Relaxed crystal structures

KMnMoF6 (F-43m), relaxed in PBE:
{"group": "F-43m", "cell": {"a": 8.369}, "sites": [["Mo", "4a", 0, 0, 0], ["Mn", "4b", 0.5, 0.5, 0.5], ["K", "4c", 0.25, 0.25, 0.25], ["F", "24f", 0.2467, 0, 0]]}

CsMnCrF6 (Imma), relaxed in PBE:
{"group": "Imma", "cell": {"a": 7.475, "b": 7.566, "c": 10.722}, "sites": [["Mn", "4a", 0, 0, 0], ["Cr", "4c", 0.25, 0.25, 0.25], ["Cs", "4e", 0, 0.25, 0.6264], ["F", "4e", 0, 0.25, 0.9211], ["F", "4e", 0, 0.25, 0.3018], ["F", "16j", 0.2084, 0.0686, 0.1277]]}
